Relaxed point defects in TiS2 (R-3m)

Each is one defect in a periodic cell, named by the atoms that it adds and removes. Nearby atoms may have rearranged, and its site needn't be the most stable one. Unless it was free, the lattice is the bulk crystal's, which may come from another functional.

P in place of one Ti atom (PS32Ti15, charge -1), relaxed in r2SCAN+rVV10:
48
Lattice="6.8203 -3.9377 -6.3034 0 7.8754 -6.3034 6.8203 3.9377 6.3034" pbc="T T T"
S 6.803 -0.011 -7.706
S 5.111 2.951 -7.71
S 8.509 2.951 -7.712
S 3.418 5.889 -7.704
S 6.806 5.898 -7.706
S 10.197 5.89 -7.702
Ti 5.129 -1.016 -6.284
Ti 8.512 -1.014 -6.268
Ti 6.78 1.944 -6.311
Ti 10.189 1.95 -6.333
Ti 1.718 4.939 -6.275
Ti 5.115 4.913 -6.28
Ti 8.519 4.916 -6.283
Ti 11.917 4.942 -6.264
Ti 3.441 7.867 -6.308
Ti 10.181 7.866 -6.308
S 6.802 -2.03 -4.953
S 1.639 6.945 -4.978
S 11.974 6.943 -4.972
S 5.102 0.972 -4.906
S 8.52 0.975 -4.902
S 3.389 3.915 -4.897
S 6.805 3.911 -4.894
S 10.216 3.914 -4.898
S 5.106 6.869 -4.883
S 8.513 6.872 -4.886
S 5.099 0.993 -1.431
S 8.521 0.988 -1.428
S 3.374 3.933 -1.415
S 6.802 3.949 -1.425
S 10.225 3.937 -1.419
S 5.103 6.913 -1.409
S 8.516 6.91 -1.41
S 1.637 0.913 -1.336
S 11.98 0.914 -1.342
S 6.805 9.911 -1.348
P 6.809 11.767 -0.065
Ti 6.806 -0.007 -0.013
Ti 8.528 2.949 -0.026
Ti 5.115 2.954 -0.024
Ti 6.779 5.924 -0.031
Ti 10.194 5.887 -0.031
S 3.425 1.967 1.405
S 6.805 1.965 1.387
S 10.187 1.967 1.4
S 5.106 4.915 1.38
S 8.517 4.914 1.378
S 6.802 7.861 1.409

P in place of one Ti atom (PS32Ti15, atomic moments summing to 0.8 μB), relaxed in r2SCAN+rVV10:
48
Lattice="6.8203 -3.9377 -6.3034 0 7.8754 -6.3034 6.8203 3.9377 6.3034" pbc="T T T"
S 6.822 0.018 -7.707
S 5.118 2.966 -7.709
S 8.538 2.968 -7.708
S 3.43 5.911 -7.705
S 6.822 5.924 -7.705
S 10.213 5.911 -7.704
Ti 6.813 1.977 -6.322
Ti 10.221 1.975 -6.307
Ti 1.747 4.925 -6.294
Ti 5.14 4.934 -6.301
Ti 8.542 4.935 -6.299
Ti 11.934 4.923 -6.287
S 6.823 -2.071 -4.978
S 1.612 6.975 -4.98
S 12.037 6.976 -4.979
S 5.125 0.979 -4.896
S 8.525 0.979 -4.896
S 3.402 3.945 -4.886
S 6.82 3.933 -4.901
S 10.237 3.944 -4.885
S 5.11 6.893 -4.883
S 8.54 6.894 -4.882
S 5.108 1.009 -1.423
S 8.537 1.01 -1.42
S 3.401 3.954 -1.415
S 6.821 3.965 -1.401
S 10.242 3.953 -1.415
S 5.127 6.924 -1.403
S 8.529 6.922 -1.405
S 1.612 0.925 -1.327
S 12.033 0.922 -1.328
S 6.819 9.975 -1.322
Ti 3.459 0.016 -0.003
Ti 6.82 0.014 0.001
Ti 10.185 0.014 -0.003
Ti 1.716 2.972 0.002
Ti 5.12 2.967 -0.001
Ti 8.519 2.966 -0.001
Ti 11.922 2.971 0.002
Ti 6.815 5.928 0.016
Ti 10.225 5.912 -0.003
S 3.432 1.985 1.403
S 6.823 1.981 1.406
S 10.212 1.986 1.403
S 5.113 4.933 1.403
S 8.536 4.934 1.405
S 6.819 7.878 1.412
P 6.821 3.942 6.294

P in place of one Ti atom (PS32Ti15, charge +1), relaxed in HSE06:
48
Lattice="6.8203 -3.9377 -6.3034 0 7.8754 -6.3034 6.8203 3.9377 6.3034" pbc="T T T"
S 6.824 0.022 -7.703
S 5.107 2.958 -7.706
S 8.542 2.957 -7.705
S 3.424 5.907 -7.69
S 6.821 5.923 -7.701
S 10.218 5.907 -7.694
Ti 3.411 1.972 -6.304
Ti 6.819 1.976 -6.333
Ti 10.23 1.973 -6.304
Ti 1.744 4.885 -6.294
Ti 5.131 4.92 -6.322
Ti 8.528 4.919 -6.324
S 6.822 -2.128 -5.021
S 1.58 6.97 -5.004
S 12.065 6.97 -5.007
S 5.124 0.968 -4.908
S 8.521 0.97 -4.907
S 3.409 3.939 -4.895
S 6.822 3.93 -4.925
S 10.235 3.941 -4.898
S 5.11 6.887 -4.899
S 8.54 6.887 -4.899
S 5.107 0.995 -1.406
S 8.535 0.995 -1.409
S 3.41 3.944 -1.409
S 10.235 3.945 -1.411
S 6.823 3.953 -1.381
S 5.127 6.912 -1.401
S 8.523 6.914 -1.399
S 1.58 0.913 -1.3
S 12.066 0.912 -1.302
S 6.822 10.012 -1.285
P 0.002 0.003 0.001
Ti 3.472 0.004 0
Ti 6.823 0.003 -0.001
Ti 10.172 0.004 -0.004
Ti 1.734 2.997 -0.011
Ti 5.122 2.963 0.017
Ti 8.517 2.961 0.015
Ti 11.905 2.997 -0.016
Ti 6.822 5.907 0.027
Ti 5.095 8.821 0.004
S 3.426 1.976 1.387
S 6.824 1.96 1.396
S 10.221 1.975 1.384
S 5.105 4.926 1.399
S 8.54 4.925 1.398
S 6.82 7.861 1.396

P in place of one Ti atom (PS32Ti15, atomic moments summing to 0.7 μB), relaxed in HSE06:
48
Lattice="6.8203 -3.9377 -6.3034 0 7.8754 -6.3034 6.8203 3.9377 6.3034" pbc="T T T"
S 6.821 0.019 -7.693
S 5.116 2.966 -7.696
S 8.538 2.966 -7.696
S 3.434 5.912 -7.695
S 6.821 5.925 -7.696
S 10.208 5.912 -7.693
Ti 5.1 -0.961 -6.298
Ti 6.812 1.977 -6.318
Ti 10.221 1.977 -6.307
Ti 1.749 4.923 -6.3
Ti 5.139 4.933 -6.301
Ti 8.538 4.934 -6.3
Ti 11.93 4.92 -6.295
S 6.823 -2.078 -4.998
S 1.61 6.979 -5.008
S 12.039 6.981 -5.005
S 5.122 0.983 -4.906
S 8.528 0.983 -4.906
S 3.403 3.944 -4.899
S 6.819 3.932 -4.912
S 10.236 3.943 -4.898
S 5.117 6.884 -4.891
S 8.534 6.885 -4.891
S 5.114 1.016 -1.413
S 8.532 1.016 -1.412
S 3.404 3.955 -1.402
S 6.822 3.968 -1.39
S 10.24 3.956 -1.402
S 5.126 6.921 -1.395
S 8.53 6.92 -1.396
S 1.608 0.919 -1.297
S 12.037 0.919 -1.297
S 6.82 9.979 -1.303
Ti 3.471 0.014 0
Ti 6.82 0.012 0.001
Ti 10.173 0.013 0
Ti 1.723 2.976 0.005
Ti 5.123 2.967 -0.001
Ti 8.521 2.966 -0.001
Ti 6.813 5.926 0.013
Ti 10.222 5.914 -0.002
S 3.436 1.987 1.394
S 6.823 1.976 1.394
S 10.21 1.987 1.394
S 5.113 4.933 1.391
S 8.536 4.934 1.392
S 6.82 7.878 1.394
P 6.821 3.942 6.297

P in place of one Ti atom (PS32Ti15, charge -1), relaxed in HSE06:
48
Lattice="6.8203 -3.9377 -6.3034 0 7.8754 -6.3034 6.8203 3.9377 6.3034" pbc="T T T"
S 6.802 -0.01 -7.695
S 8.514 2.949 -7.702
S 5.11 2.95 -7.699
S 3.422 5.891 -7.699
S 6.805 5.903 -7.698
S 10.19 5.892 -7.698
Ti 5.132 -1.019 -6.281
Ti 8.511 -1.017 -6.273
Ti 6.781 1.946 -6.31
Ti 10.188 1.947 -6.332
Ti 1.725 4.942 -6.28
Ti 5.115 4.912 -6.289
Ti 8.52 4.913 -6.291
Ti 11.911 4.944 -6.272
Ti 3.44 7.867 -6.309
Ti 10.175 7.867 -6.309
S 6.806 -2.02 -4.97
S 1.653 6.942 -5
S 11.962 6.943 -4.995
S 5.106 0.979 -4.919
S 8.52 0.979 -4.916
S 3.395 3.913 -4.911
S 6.802 3.911 -4.91
S 10.208 3.909 -4.913
S 5.11 6.863 -4.897
S 8.506 6.863 -4.9
S 5.104 0.999 -1.418
S 8.511 0.998 -1.417
S 3.38 3.934 -1.402
S 10.221 3.94 -1.402
S 6.801 3.95 -1.406
S 5.108 6.908 -1.395
S 8.517 6.907 -1.397
S 1.643 0.912 -1.312
S 11.973 0.912 -1.316
S 6.806 9.907 -1.334
P 6.809 11.762 -0.064
Ti 6.804 -0.005 -0.01
Ti 5.114 2.954 -0.019
Ti 8.531 2.952 -0.02
Ti 6.781 5.923 -0.023
Ti 10.193 5.887 -0.024
S 3.426 1.965 1.395
S 6.806 1.962 1.38
S 10.186 1.965 1.393
S 5.107 4.915 1.372
S 8.518 4.914 1.373
S 6.803 7.866 1.392

V in place of one Ti atom (S32Ti15V, charge +1), loosely relaxed in r2SCAN+rVV10:
48
Lattice="6.8203 -3.9377 -6.3034 0 7.8754 -6.3034 6.8203 3.9377 6.3034" pbc="T T T"
S 6.784 -0.005 -7.711
S 8.539 2.945 -7.718
S 5.123 2.959 -7.722
S 3.359 5.908 -7.697
S 6.783 5.909 -7.72
S 10.198 5.909 -7.721
Ti 5.169 -0.931 -6.253
Ti 10.17 1.933 -6.291
Ti 6.778 1.97 -6.332
Ti 5.175 4.915 -6.303
Ti 8.571 4.904 -6.322
Ti 3.314 7.847 -6.275
Ti 10.112 7.853 -6.303
Ti 1.78 4.934 -6.228
S 6.777 -2.069 -4.95
S 5.135 0.971 -4.883
S 8.529 0.968 -4.899
S 3.398 3.907 -4.881
S 6.802 3.924 -4.903
S 10.217 3.94 -4.901
S 1.664 6.89 -4.9
S 5.127 6.875 -4.891
S 8.55 6.872 -4.89
S 12.005 6.924 -4.943
S 1.671 0.958 -1.395
S 5.113 0.98 -1.402
S 8.543 0.984 -1.42
S 11.971 0.982 -1.439
S 3.376 3.935 -1.409
S 6.791 3.937 -1.411
S 10.215 3.928 -1.409
S 5.125 6.903 -1.422
S 8.531 6.91 -1.398
S 6.797 9.908 -1.397
V 13.428 -0.008 -0.129
Ti 6.736 -0.003 -0.01
Ti 1.748 2.917 -0.002
Ti 5.163 2.945 -0.001
Ti 8.577 2.951 0.006
Ti 6.773 5.897 -0.01
Ti 10.163 5.908 -0.033
Ti 5.149 8.819 -0.02
S 10.204 1.943 1.398
S 3.366 1.954 1.412
S 6.789 1.952 1.408
S 5.128 4.91 1.407
S 8.536 4.913 1.399
S 6.776 7.871 1.402

V in place of one Ti atom (S32Ti15V, charge -1, atomic moments summing to 1.8 μB), relaxed in r2SCAN+rVV10:
48
Lattice="6.8203 -3.9377 -6.3034 0 7.8754 -6.3034 6.8203 3.9377 6.3034" pbc="T T T"
S 6.823 0.01 -7.72
S 5.115 2.966 -7.703
S 8.531 2.965 -7.703
S 3.4 5.914 -7.703
S 6.822 5.913 -7.698
S 10.243 5.913 -7.703
Ti 3.413 1.973 -6.305
Ti 6.822 1.972 -6.305
Ti 5.11 4.938 -6.286
Ti 8.537 4.937 -6.287
Ti 1.686 4.958 -6.288
S 6.824 -1.973 -4.901
S 5.122 0.973 -4.913
S 8.524 0.974 -4.912
S 3.411 3.934 -4.898
S 6.822 3.932 -4.899
S 10.234 3.934 -4.899
S 1.701 6.889 -4.878
S 5.11 6.895 -4.908
S 8.536 6.895 -4.909
S 11.947 6.89 -4.882
S 1.698 0.994 -1.428
S 5.109 0.987 -1.401
S 8.535 0.988 -1.401
S 11.946 0.994 -1.43
S 3.412 3.949 -1.407
S 10.234 3.949 -1.407
S 6.823 3.951 -1.406
S 5.121 6.908 -1.396
S 8.525 6.91 -1.395
S 6.822 9.856 -1.404
V 0.003 0.004 0
Ti 3.341 0.006 -0.002
Ti 6.822 0.004 -0.002
Ti 10.304 0.006 -0.005
Ti 1.685 2.927 -0.015
Ti 5.109 2.943 -0.019
Ti 8.535 2.944 -0.019
Ti 11.959 2.923 -0.017
Ti 3.411 5.911 -0.002
Ti 6.823 5.912 -0.003
Ti 5.142 8.892 0.013
S 3.402 1.971 1.398
S 6.823 1.969 1.393
S 10.244 1.969 1.397
S 5.115 4.916 1.393
S 8.53 4.916 1.395
S 6.822 7.873 1.415

V in place of one Ti atom (S32Ti15V, atomic moments summing to 0.9 μB), relaxed in r2SCAN+rVV10:
48
Lattice="6.8203 -3.9377 -6.3034 0 7.8754 -6.3034 6.8203 3.9377 6.3034" pbc="T T T"
S 6.794 0.003 -7.724
S 5.109 2.957 -7.71
S 8.527 2.956 -7.713
S 3.372 5.902 -7.702
S 6.8 5.905 -7.713
S 10.227 5.903 -7.706
Ti 6.768 1.96 -6.319
Ti 10.173 1.962 -6.304
Ti 1.727 4.923 -6.264
Ti 5.132 4.924 -6.298
Ti 8.534 4.926 -6.3
Ti 11.941 4.927 -6.276
Ti 3.345 7.866 -6.303
Ti 6.793 7.871 -6.307
Ti 10.25 7.868 -6.306
S 6.805 -2.034 -4.937
S 5.118 0.956 -4.911
S 8.519 0.958 -4.911
S 3.394 3.922 -4.888
S 6.797 3.925 -4.903
S 10.204 3.928 -4.892
S 1.68 6.886 -4.891
S 5.103 6.883 -4.906
S 8.518 6.882 -4.909
S 11.943 6.891 -4.897
S 1.684 0.976 -1.423
S 5.102 0.977 -1.408
S 8.52 0.977 -1.406
S 11.941 0.973 -1.418
S 3.389 3.942 -1.421
S 6.797 3.938 -1.414
S 10.206 3.936 -1.417
S 5.116 6.908 -1.399
S 8.518 6.905 -1.398
S 6.805 9.891 -1.378
Ti 1.721 2.932 -0.039
Ti 5.131 2.938 -0.025
Ti 8.537 2.934 -0.02
Ti 11.951 2.931 -0.026
Ti 6.766 5.903 0.007
Ti 10.172 5.895 -0.005
V 6.797 11.798 -0.02
S 3.374 1.958 1.39
S 6.798 1.958 1.397
S 10.224 1.957 1.393
S 5.108 4.902 1.397
S 8.525 4.902 1.398
S 6.794 7.857 1.415

V in place of one Ti atom (S32Ti15V, charge +1), relaxed in HSE06:
48
Lattice="6.8203 -3.9377 -6.3034 0 7.8754 -6.3034 6.8203 3.9377 6.3034" pbc="T T T"
S 6.784 0 -7.697
S 8.54 2.946 -7.708
S 5.122 2.96 -7.705
S 3.362 5.911 -7.685
S 6.788 5.914 -7.706
S 10.199 5.913 -7.707
Ti 10.174 1.932 -6.291
Ti 6.786 1.973 -6.328
Ti 5.175 4.917 -6.307
Ti 8.569 4.902 -6.326
Ti 3.311 7.849 -6.277
Ti 10.101 7.852 -6.297
Ti 5.171 -0.921 -6.248
Ti 1.78 4.936 -6.233
S 6.777 -2.084 -4.964
S 5.134 0.972 -4.894
S 8.53 0.966 -4.913
S 3.402 3.906 -4.895
S 6.807 3.925 -4.916
S 10.221 3.94 -4.914
S 1.65 6.894 -4.925
S 5.126 6.875 -4.905
S 8.547 6.868 -4.9
S 12.01 6.925 -4.947
S 1.656 0.954 -1.374
S 5.11 0.984 -1.392
S 8.547 0.986 -1.408
S 11.976 0.977 -1.432
S 3.379 3.939 -1.397
S 6.8 3.938 -1.396
S 10.225 3.928 -1.393
S 5.126 6.905 -1.41
S 8.533 6.911 -1.387
S 6.797 9.915 -1.382
V 13.399 -0.018 -0.128
Ti 6.73 0.001 -0.009
Ti 1.745 2.913 -0.006
Ti 5.162 2.945 -0.003
Ti 8.579 2.952 0.009
Ti 6.781 5.896 -0.008
Ti 10.163 5.912 -0.03
Ti 5.145 8.808 -0.023
S 10.21 1.94 1.387
S 3.368 1.952 1.396
S 6.792 1.951 1.394
S 5.125 4.908 1.393
S 8.535 4.911 1.39
S 6.778 7.868 1.389

V in place of one Ti atom (S32Ti15V, atomic moments summing to 1 μB), relaxed in HSE06:
48
Lattice="6.8203 -3.9377 -6.3034 0 7.8754 -6.3034 6.8203 3.9377 6.3034" pbc="T T T"
S 6.798 -0.003 -7.714
S 5.105 2.96 -7.7
S 8.521 2.962 -7.696
S 3.379 5.906 -7.697
S 6.801 5.907 -7.708
S 10.225 5.907 -7.7
Ti 6.762 1.955 -6.317
Ti 10.175 1.961 -6.306
Ti 1.734 4.93 -6.27
Ti 5.134 4.925 -6.3
Ti 8.532 4.933 -6.298
Ti 11.936 4.931 -6.278
Ti 3.364 7.867 -6.305
Ti 6.793 7.87 -6.307
Ti 10.223 7.868 -6.307
S 6.807 -2.045 -4.948
S 5.111 0.949 -4.922
S 8.517 0.952 -4.928
S 3.395 3.919 -4.903
S 6.799 3.919 -4.914
S 10.204 3.925 -4.905
S 1.683 6.898 -4.906
S 5.108 6.88 -4.91
S 8.511 6.881 -4.907
S 11.938 6.901 -4.917
S 1.685 0.965 -1.407
S 5.108 0.98 -1.405
S 8.512 0.981 -1.407
S 11.937 0.962 -1.398
S 3.392 3.94 -1.411
S 6.799 3.944 -1.4
S 10.207 3.936 -1.409
S 5.112 6.914 -1.388
S 8.518 6.911 -1.382
S 6.807 9.907 -1.363
Ti 1.728 2.927 -0.036
Ti 5.134 2.935 -0.021
Ti 8.537 2.929 -0.02
Ti 11.947 2.927 -0.027
Ti 6.763 5.908 0.005
Ti 10.174 5.892 -0.006
V 6.802 11.8 -0.014
S 3.38 1.954 1.385
S 6.801 1.955 1.392
S 10.224 1.953 1.387
S 5.107 4.898 1.386
S 8.521 4.897 1.385
S 6.798 7.865 1.402

V in place of one Ti atom (S32Ti15V, charge -1, atomic moments summing to 1.8 μB), relaxed in HSE06:
48
Lattice="6.8203 -3.9377 -6.3034 0 7.8754 -6.3034 6.8203 3.9377 6.3034" pbc="T T T"
S 6.824 0.016 -7.717
S 5.117 2.971 -7.693
S 8.528 2.971 -7.692
S 3.402 5.913 -7.696
S 6.822 5.913 -7.694
S 10.242 5.912 -7.698
Ti 3.412 1.971 -6.304
Ti 6.82 1.97 -6.299
Ti 5.111 4.94 -6.284
Ti 8.537 4.942 -6.285
Ti 11.958 4.949 -6.29
Ti 1.69 4.952 -6.287
S 6.823 -1.953 -4.917
S 5.119 0.978 -4.917
S 8.526 0.978 -4.916
S 3.417 3.928 -4.907
S 6.823 3.931 -4.906
S 10.229 3.93 -4.908
S 1.727 6.877 -4.893
S 5.121 6.891 -4.908
S 8.527 6.893 -4.909
S 11.923 6.88 -4.897
S 1.722 1.003 -1.405
S 5.119 0.991 -1.393
S 8.525 0.991 -1.395
S 11.918 1.005 -1.41
S 3.416 3.954 -1.402
S 6.824 3.952 -1.404
S 10.229 3.955 -1.402
S 5.121 6.905 -1.388
S 8.526 6.905 -1.387
S 6.823 9.836 -1.392
V 0.002 0.002 0
Ti 3.352 0 0.001
Ti 6.823 0.001 -0.001
Ti 10.293 0.002 -0.004
Ti 1.687 2.938 -0.018
Ti 5.11 2.946 -0.023
Ti 8.536 2.946 -0.024
Ti 11.957 2.934 -0.021
Ti 3.412 5.909 -0.001
Ti 6.824 5.909 -0.007
S 3.403 1.969 1.385
S 6.824 1.969 1.383
S 10.244 1.967 1.385
S 5.117 4.912 1.389
S 8.529 4.911 1.389
S 6.821 7.866 1.406

W in place of one Ti atom (S32Ti15W, charge +2), loosely relaxed in r2SCAN+rVV10:
48
Lattice="6.8203 -3.9377 -6.3034 0 7.8754 -6.3034 6.8203 3.9377 6.3034" pbc="T T T"
S 6.797 -0.006 -7.706
S 5.135 2.962 -7.719
S 8.542 2.953 -7.729
S 3.386 5.918 -7.737
S 6.813 5.92 -7.734
S 10.233 5.932 -7.713
Ti 1.745 4.921 -6.358
Ti 5.104 -0.91 -6.309
Ti 3.404 2.016 -6.302
Ti 6.826 1.979 -6.303
Ti 10.199 1.965 -6.283
Ti 5.167 4.928 -6.329
Ti 8.574 4.912 -6.344
Ti 6.755 7.865 -6.3
W 13.46 7.887 -6.083
S 6.82 -2.002 -4.861
S 5.13 0.979 -4.888
S 8.548 0.966 -4.914
S 6.816 3.942 -4.911
S 10.239 3.94 -4.913
S 3.396 3.952 -4.91
S 1.695 6.911 -4.916
S 5.126 6.893 -4.911
S 8.555 6.883 -4.896
S 11.963 6.856 -4.809
S 12.029 0.943 -1.359
S 1.669 0.977 -1.394
S 5.142 0.998 -1.425
S 8.558 1.008 -1.422
S 6.83 3.942 -1.397
S 10.235 3.934 -1.406
S 3.428 3.96 -1.441
S 5.143 6.882 -1.44
S 8.541 6.887 -1.418
S 6.793 9.936 -1.367
Ti 3.384 0.031 -0.055
Ti 1.809 2.962 -0.101
Ti 5.156 8.756 -0.086
Ti 10.093 0.028 -0.02
Ti 5.183 2.961 0.009
Ti 8.549 2.978 0.042
Ti 6.824 5.89 0.046
S 3.379 1.959 1.382
S 6.802 1.958 1.418
S 10.215 1.965 1.41
S 5.125 4.915 1.416
S 8.548 4.935 1.426
S 6.809 7.878 1.388

W in place of one Ti atom (S32Ti15W), loosely relaxed in r2SCAN+rVV10:
48
Lattice="6.8203 -3.9377 -6.3034 0 7.8754 -6.3034 6.8203 3.9377 6.3034" pbc="T T T"
W 6.817 3.936 -12.595
S 6.813 0.003 -7.717
S 5.102 2.966 -7.706
S 8.524 2.965 -7.706
S 3.375 5.914 -7.701
S 6.811 5.917 -7.717
S 10.249 5.914 -7.702
Ti 6.811 1.977 -6.337
Ti 10.221 1.968 -6.298
Ti 1.724 4.899 -6.268
Ti 5.117 4.948 -6.292
Ti 8.51 4.947 -6.293
Ti 11.903 4.902 -6.27
Ti 3.341 7.873 -6.297
Ti 6.812 7.871 -6.297
Ti 10.283 7.874 -6.297
S 6.811 -2.023 -4.904
S 5.112 0.966 -4.905
S 8.512 0.966 -4.904
S 3.405 3.926 -4.88
S 6.812 3.93 -4.905
S 10.219 3.927 -4.881
S 1.669 6.873 -4.851
S 5.093 6.884 -4.896
S 8.533 6.884 -4.897
S 11.96 6.874 -4.856
S 1.667 0.997 -1.434
S 5.093 0.985 -1.394
S 8.532 0.985 -1.394
S 11.959 0.997 -1.436
S 3.404 3.943 -1.409
S 6.811 3.942 -1.382
S 10.219 3.944 -1.412
S 5.113 6.905 -1.387
S 8.515 6.906 -1.387
S 6.812 9.894 -1.383
Ti 5.113 2.921 0.003
Ti 8.508 2.924 0.002
Ti 1.722 2.97 -0.019
Ti 11.899 2.969 -0.024
Ti 6.813 5.896 0.047
Ti 10.224 5.904 0.006
S 3.375 1.957 1.412
S 6.813 1.952 1.426
S 10.25 1.957 1.411
S 5.101 4.906 1.412
S 8.525 4.906 1.414
S 6.812 7.869 1.429

W in place of one Ti atom (S64Ti31W, charge +1, atomic moments summing to 0.9 μB), relaxed in r2SCAN+rVV10:
96
Lattice="-13.6407 0 0 -6.8203 -11.8132 0 -6.8203 -3.9377 12.6068" pbc="T T T"
W -20.458 -11.813 0.005
Ti -15.34 -8.862 0.009
Ti -11.944 -8.867 0.007
Ti -13.644 -5.911 0.02
Ti -10.23 -5.907 0
Ti -3.41 -5.906 -0.001
Ti -11.914 -2.979 0.01
Ti -1.729 -2.973 0.009
Ti -6.82 -0.001 -0.001
Ti -3.418 -0.008 0
S -17.07 -9.852 1.415
S -10.221 -9.852 1.406
S -6.835 -9.882 1.406
S -13.643 -9.847 1.412
S -15.354 -6.89 1.412
S -11.935 -6.893 1.407
S -8.526 -6.899 1.404
S -5.124 -6.9 1.405
S -13.647 -3.928 1.413
S -10.236 -3.934 1.415
S -6.819 -3.936 1.399
S -3.412 -3.932 1.412
S -11.97 -0.981 1.423
S -8.536 -0.985 1.405
S -5.111 -0.987 1.403
S -1.687 -0.975 1.431
S -22.163 -12.798 4.899
S -18.752 -12.797 4.897
S -15.342 -12.798 4.897
S -11.932 -12.798 4.896
S -20.457 -9.844 4.894
S -17.047 -9.844 4.898
S -13.638 -9.845 4.897
S -10.227 -9.845 4.897
S -18.753 -6.891 4.897
S -15.342 -6.891 4.898
S -11.933 -6.891 4.897
S -8.522 -6.892 4.897
S -17.048 -3.938 4.898
S -13.638 -3.938 4.898
S -10.227 -3.938 4.898
S -6.817 -3.939 4.898
Ti -18.755 -10.827 6.304
Ti -15.345 -10.828 6.303
Ti -11.936 -10.829 6.302
Ti -8.526 -10.828 6.304
Ti -17.05 -7.875 6.303
Ti -13.641 -7.876 6.303
Ti -10.231 -7.876 6.303
Ti -6.82 -7.875 6.303
Ti -15.345 -4.923 6.304
Ti -11.936 -4.923 6.303
Ti -8.526 -4.924 6.302
Ti -5.114 -4.923 6.302
Ti -13.642 -1.97 6.306
Ti -10.23 -1.969 6.303
Ti -6.819 -1.968 6.301
Ti -3.41 -1.969 6.303
S -20.464 -11.812 7.708
S -17.055 -11.813 7.707
S -13.644 -11.813 7.708
S -10.234 -11.813 7.708
S -18.76 -8.859 7.709
S -15.349 -8.86 7.709
S -11.939 -8.86 7.708
S -8.528 -8.86 7.709
S -17.054 -5.906 7.709
S -13.644 -5.906 7.709
S -10.234 -5.907 7.708
S -6.824 -5.907 7.712
S -15.349 -2.953 7.71
S -11.939 -2.953 7.709
S -8.529 -2.954 7.709
S -5.118 -2.953 7.708
S -25.596 -14.778 11.176
S -22.171 -14.764 11.203
S -18.745 -14.767 11.2
S -15.31 -14.773 11.186
S -23.869 -11.821 11.193
S -20.463 -11.815 11.206
S -17.046 -11.817 11.189
S -13.633 -11.825 11.193
S -22.158 -8.852 11.201
S -18.756 -8.853 11.2
S -15.346 -8.859 11.198
S -11.928 -8.861 11.194
S -20.447 -5.867 11.202
S -17.061 -5.899 11.2
S -13.638 -5.905 11.194
S -10.211 -5.9 11.192
Ti -23.863 -15.742 12.605
Ti -25.55 -12.778 12.597
Ti -15.369 -12.775 12.591
Ti -13.639 -9.841 12.585
Ti -15.338 -6.885 12.598
Ti -11.941 -6.89 12.598

W in place of one Ti atom (S32Ti15W, charge +2), loosely relaxed in HSE06:
48
Lattice="6.8203 -3.9377 -6.3034 0 7.8754 -6.3034 6.8203 3.9377 6.3034" pbc="T T T"
S 6.796 -0.009 -7.687
S 5.135 2.961 -7.708
S 8.543 2.956 -7.715
S 3.387 5.921 -7.716
S 6.813 5.921 -7.718
S 10.236 5.938 -7.693
Ti 1.745 4.921 -6.352
Ti 5.092 -0.9 -6.311
Ti 3.404 2.013 -6.307
Ti 6.827 1.979 -6.307
Ti 10.195 1.963 -6.284
Ti 5.168 4.924 -6.324
Ti 8.576 4.914 -6.339
Ti 6.752 7.863 -6.303
W 13.429 7.894 -6.078
S 6.823 -1.997 -4.874
S 5.132 0.971 -4.899
S 8.55 0.966 -4.927
S 3.397 3.943 -4.921
S 6.822 3.939 -4.925
S 10.245 3.939 -4.927
S 1.696 6.914 -4.934
S 5.128 6.891 -4.923
S 8.56 6.887 -4.907
S 11.95 6.844 -4.798
S 12.025 0.946 -1.37
S 1.659 0.979 -1.373
S 5.149 1.003 -1.415
S 8.554 1.015 -1.415
S 6.833 3.941 -1.388
S 10.232 3.934 -1.402
S 3.438 3.965 -1.428
S 5.147 6.877 -1.428
S 8.547 6.884 -1.404
S 6.788 9.943 -1.352
Ti 3.383 0.039 -0.057
Ti 1.821 2.963 -0.1
Ti 5.159 8.741 -0.09
Ti 10.08 0.037 -0.027
Ti 5.188 2.96 0.012
Ti 8.548 2.982 0.043
Ti 6.83 5.883 0.041
S 3.384 1.963 1.372
S 6.807 1.954 1.405
S 10.212 1.965 1.396
S 5.127 4.913 1.397
S 8.552 4.932 1.416
S 6.808 7.869 1.374

W in place of one Ti atom (S32Ti15W, charge +1, atomic moments summing to 0.9 μB), relaxed in HSE06:
48
Lattice="6.8203 -3.9377 -6.3034 0 7.8754 -6.3034 6.8203 3.9377 6.3034" pbc="T T T"
W 6.816 3.936 -12.593
S 6.813 0.001 -7.694
S 5.101 2.961 -7.693
S 8.524 2.961 -7.693
S 3.38 5.911 -7.686
S 6.812 5.914 -7.699
S 10.245 5.911 -7.685
Ti 6.812 1.976 -6.332
Ti 10.222 1.967 -6.297
Ti 1.726 4.895 -6.275
Ti 5.119 4.933 -6.301
Ti 8.507 4.932 -6.301
Ti 11.901 4.897 -6.274
Ti 3.378 7.872 -6.298
Ti 6.812 7.872 -6.297
Ti 10.246 7.873 -6.298
S 6.812 -2.021 -4.912
S 5.111 0.965 -4.915
S 8.513 0.966 -4.914
S 3.406 3.931 -4.897
S 6.811 3.933 -4.916
S 10.218 3.931 -4.897
S 1.684 6.881 -4.874
S 5.102 6.887 -4.915
S 8.523 6.887 -4.915
S 11.941 6.881 -4.876
S 1.683 0.989 -1.413
S 5.101 0.985 -1.374
S 8.523 0.984 -1.374
S 11.942 0.988 -1.412
S 3.407 3.939 -1.394
S 6.813 3.938 -1.375
S 10.218 3.94 -1.395
S 5.111 6.904 -1.375
S 8.513 6.905 -1.375
S 6.812 9.895 -1.377
Ti 5.119 2.939 0.012
Ti 8.504 2.94 0.011
Ti 1.725 2.976 -0.017
Ti 11.898 2.974 -0.021
Ti 6.812 5.893 0.044
Ti 10.223 5.904 0.007
S 3.381 1.959 1.393
S 6.813 1.956 1.408
S 10.245 1.96 1.392
S 5.1 4.91 1.404
S 8.524 4.909 1.404
S 6.813 7.869 1.403
